Relaxed structures: P21/c MoO2(10-1) on Fm-3m Na2Te(110)

4 cells of MoO2(10-1) on 3 of Na2Te(110), with [010] along [1-10]; the film is strained by +5.0% and −2.7% in the plane and −2.1% along its normal. The learned potential PET-MAD placed the film on the substrate, for up to three pairs of terminations. DFT then relaxed up to 6 Å on each side of the interface, with the rest of the substrate held and the rest of the film rigid, and the same atoms of each slab alone.

The interface (40 Mo, 48 Na, 80 O and 24 Te atoms), relaxed in r2SCAN+rVV10:
192
Lattice="5.1078 0 0 0 21.6704 0 0 0 46.08" pbc="T T F"
Te 2.564 3.611 6.926
Te 2.564 10.834 6.926
Te 2.564 18.058 6.926
Na 0.009 1.986 6.988
Na 0.009 5.235 6.993
Na 0.009 9.209 6.988
Na 0.009 12.459 6.993
Na 0.009 16.433 6.988
Na 0.009 19.682 6.993
Te 5.107 0.002 9.366
Na 2.555 1.823 9.433
Na 2.553 5.401 9.43
Te 5.107 7.226 9.366
Na 2.555 9.046 9.433
Na 2.553 12.624 9.43
Te 5.107 14.449 9.366
Na 2.555 16.27 9.433
Na 2.553 19.847 9.43
Na 0 1.806 11.974
Te 2.554 3.612 11.974
Na 0 5.418 11.974
Na 0 9.029 11.974
Te 2.554 10.835 11.974
Na 0 12.641 11.974
Na 0 16.253 11.974
Te 2.554 18.059 11.974
Na 0 19.864 11.974
Te 0 0 14.528
Na 2.554 1.806 14.528
Na 2.554 5.418 14.528
Te 0 7.224 14.528
Na 2.554 9.029 14.528
Na 2.554 12.641 14.528
Te 0 14.447 14.528
Na 2.554 16.253 14.528
Na 2.554 19.864 14.528
Na 0 1.806 17.082
Te 2.554 3.612 17.082
Na 0 5.418 17.082
Na 0 9.029 17.082
Te 2.554 10.835 17.082
Na 0 12.641 17.082
Na 0 16.253 17.082
Te 2.554 18.059 17.082
Na 0 19.864 17.082
Te 0 0 19.636
Na 2.554 1.806 19.636
Na 2.554 5.418 19.636
Te 0 7.224 19.636
Na 2.554 9.029 19.636
Na 2.554 12.641 19.636
Te 0 14.447 19.636
Na 2.554 16.253 19.636
Na 2.554 19.864 19.636
Na 0.004 1.821 22.187
Te 2.556 3.636 22.234
Na 0.001 5.436 22.219
Na 5.099 9.062 22.175
Te 2.544 10.847 22.202
Na 5.095 12.665 22.211
Na 5.096 16.229 22.231
Te 2.545 18.042 22.212
Na 5.1 19.834 22.176
Na 2.571 1.647 24.624
Na 2.531 12.751 24.639
Te 0.017 7.299 24.677
Te 0.034 21.605 24.665
Na 2.554 5.58 24.833
Na 2.549 9.002 24.807
Te 5.097 14.469 24.775
Na 2.533 16.311 24.823
Na 2.565 19.81 24.821
O 2.762 18.06 26.835
O 2.736 1.826 26.857
O 2.744 4.568 26.865
O 2.647 7.206 26.869
O 2.738 9.996 26.86
O 2.695 12.596 26.867
O 2.625 15.452 26.895
O 2.674 20.804 26.876
Mo 2.979 3.179 28.199
Mo 2.984 8.588 28.18
Mo 2.992 14.02 28.154
Mo 2.979 19.44 28.196
Mo 2.94 0.482 28.251
Mo 2.931 5.906 28.274
Mo 2.934 11.316 28.279
Mo 2.928 16.741 28.282
O 4.171 1.848 29.033
O 4.183 4.527 28.991
O 4.173 7.256 29.024
O 4.192 9.949 28.975
O 4.179 12.673 29.015
O 4.167 15.377 28.99
O 4.199 18.102 29.008
O 4.168 20.786 28.997
O 1.532 3.178 29.32
O 1.555 8.596 29.335
O 1.566 14.012 29.33
O 1.542 19.428 29.331
O 1.464 0.493 29.423
O 1.453 5.906 29.43
O 1.452 11.322 29.425
O 1.452 16.753 29.432
Mo 0.433 4.399 30.495
Mo 0.435 9.816 30.491
Mo 0.44 15.236 30.484
Mo 0.438 20.662 30.491
Mo 0.466 1.977 30.56
Mo 0.469 7.397 30.561
Mo 0.47 12.819 30.553
Mo 0.463 18.239 30.565
O 4.525 0.47 31.465
O 4.523 5.886 31.462
O 4.522 11.304 31.456
O 4.522 16.723 31.458
O 4.409 3.213 31.593
O 4.408 8.63 31.589
O 4.412 14.05 31.587
O 4.407 19.47 31.591
O 1.869 4.556 31.748
O 1.869 15.392 31.748
O 1.871 20.809 31.749
O 1.973 1.906 31.843
O 1.972 7.324 31.844
O 1.865 9.975 31.751
O 1.969 12.741 31.843
O 1.97 18.159 31.845
Mo 3.022 0.388 32.79
Mo 3.022 5.805 32.79
Mo 3.022 11.223 32.79
Mo 3.022 16.64 32.79
Mo 2.956 3.375 32.925
Mo 2.956 8.792 32.925
Mo 2.956 14.21 32.925
Mo 2.956 19.627 32.925
O 3.994 1.856 33.89
O 3.994 7.274 33.89
O 3.994 12.691 33.89
O 3.994 18.109 33.89
O 4.076 4.62 34.006
O 4.076 10.037 34.006
O 4.076 15.455 34.006
O 4.076 20.873 34.006
O 1.548 0.527 34.128
O 1.548 5.945 34.128
O 1.548 11.362 34.128
O 1.548 16.78 34.128
O 1.433 3.28 34.247
O 1.433 8.698 34.247
O 1.433 14.115 34.247
O 1.433 19.533 34.247
Mo 0.388 1.775 35.14
Mo 0.388 7.192 35.14
Mo 0.388 12.61 35.14
Mo 0.388 18.028 35.14
Mo 0.442 4.754 35.236
Mo 0.442 10.172 35.236
Mo 0.442 15.589 35.236
Mo 0.442 21.007 35.236
O 4.506 3.242 36.304
O 4.506 8.66 36.304
O 4.506 14.077 36.304
O 4.506 19.495 36.304
O 4.463 0.585 36.409
O 4.463 6.002 36.409
O 4.463 11.42 36.409
O 4.463 16.837 36.409
O 1.805 1.923 36.624
O 1.805 7.34 36.624
O 1.805 12.758 36.624
O 1.805 18.175 36.624
O 1.886 4.652 36.689
O 1.886 10.069 36.689
O 1.886 15.487 36.689
O 1.886 20.904 36.689
Mo 3.05 3.218 37.472
Mo 3.05 8.636 37.472
Mo 3.05 14.053 37.472
Mo 3.05 19.471 37.472
Mo 3.01 0.656 37.555
Mo 3.01 6.074 37.555
Mo 3.01 11.492 37.555
Mo 3.01 16.909 37.555
O 3.349 4.611 38.752
O 3.349 10.028 38.752
O 3.349 15.446 38.752
O 3.349 20.863 38.752
O 3.107 1.973 38.922
O 3.107 7.39 38.922
O 3.107 12.808 38.922
O 3.107 18.225 38.922

The strained slab of P21/c MoO2(10-1) alone (40 Mo and 80 O atoms), relaxed in r2SCAN+rVV10:
120
Lattice="5.1078 0 0 0 21.6704 0 0 0 25.6" pbc="T T F"
O 2.745 1.81 6.811
O 2.704 4.59 6.826
O 2.746 7.227 6.811
O 2.705 10.007 6.826
O 2.745 12.645 6.811
O 2.704 15.425 6.826
O 2.745 18.063 6.811
O 2.705 20.843 6.826
Mo 2.96 3.193 8.118
Mo 2.96 8.61 8.119
Mo 2.96 14.028 8.118
Mo 2.96 19.445 8.119
Mo 2.913 0.497 8.213
Mo 2.913 5.915 8.213
Mo 2.913 11.332 8.213
Mo 2.913 16.75 8.213
O 4.155 4.543 8.929
O 4.154 9.961 8.929
O 4.155 15.378 8.929
O 4.154 20.796 8.929
O 4.156 1.858 8.969
O 4.156 7.276 8.969
O 4.156 12.694 8.969
O 4.156 18.111 8.969
O 1.517 3.188 9.258
O 1.517 8.606 9.258
O 1.517 14.023 9.258
O 1.517 19.441 9.258
O 1.42 0.505 9.36
O 1.42 5.922 9.36
O 1.42 11.34 9.36
O 1.42 16.758 9.36
Mo 0.417 4.413 10.428
Mo 0.417 9.83 10.428
Mo 0.417 15.248 10.428
Mo 0.417 20.666 10.428
Mo 0.442 1.996 10.498
Mo 0.442 7.414 10.498
Mo 0.442 12.831 10.498
Mo 0.442 18.249 10.498
O 4.504 0.481 11.4
O 4.504 5.899 11.4
O 4.504 11.316 11.4
O 4.504 16.734 11.4
O 4.391 3.227 11.533
O 4.391 8.645 11.533
O 4.391 14.063 11.533
O 4.391 19.48 11.533
O 1.853 4.569 11.679
O 1.853 9.987 11.679
O 1.853 15.404 11.679
O 1.853 20.822 11.679
O 1.955 1.918 11.774
O 1.955 7.336 11.774
O 1.955 12.753 11.774
O 1.955 18.171 11.774
Mo 3.001 0.4 12.727
Mo 3.001 5.818 12.727
Mo 3.001 11.235 12.727
Mo 3.001 16.653 12.727
Mo 2.935 3.387 12.862
Mo 2.935 8.805 12.862
Mo 2.935 14.223 12.862
Mo 2.935 19.64 12.862
O 3.973 1.869 13.827
O 3.973 7.286 13.827
O 3.973 12.704 13.827
O 3.973 18.122 13.827
O 4.055 4.633 13.943
O 4.055 10.05 13.943
O 4.055 15.468 13.943
O 4.055 20.885 13.943
O 1.527 0.54 14.066
O 1.527 5.957 14.066
O 1.527 11.375 14.066
O 1.527 16.793 14.066
O 1.412 3.293 14.185
O 1.412 8.71 14.185
O 1.412 14.128 14.185
O 1.412 19.546 14.185
Mo 0.367 1.788 15.077
Mo 0.367 7.205 15.077
Mo 0.367 12.623 15.077
Mo 0.367 18.04 15.077
Mo 0.421 4.767 15.174
Mo 0.421 10.184 15.174
Mo 0.421 15.602 15.174
Mo 0.421 21.02 15.174
O 4.485 3.255 16.242
O 4.485 8.673 16.242
O 4.485 14.09 16.242
O 4.485 19.508 16.242
O 4.442 0.597 16.346
O 4.442 6.015 16.346
O 4.442 11.432 16.346
O 4.442 16.85 16.346
O 1.784 1.935 16.562
O 1.865 4.664 16.626
O 1.784 7.353 16.562
O 1.865 10.082 16.626
O 1.784 12.771 16.562
O 1.865 15.499 16.626
O 1.784 18.188 16.562
O 1.865 20.917 16.626
Mo 3.029 3.231 17.409
Mo 3.029 8.648 17.409
Mo 3.029 14.066 17.409
Mo 3.029 19.484 17.409
Mo 2.989 0.669 17.492
Mo 2.989 6.087 17.492
Mo 2.989 11.504 17.492
Mo 2.989 16.922 17.492
O 3.329 4.623 18.689
O 3.329 10.041 18.689
O 3.329 15.459 18.689
O 3.329 20.876 18.689
O 3.086 1.985 18.859
O 3.086 7.403 18.859
O 3.086 12.82 18.859
O 3.086 18.238 18.859
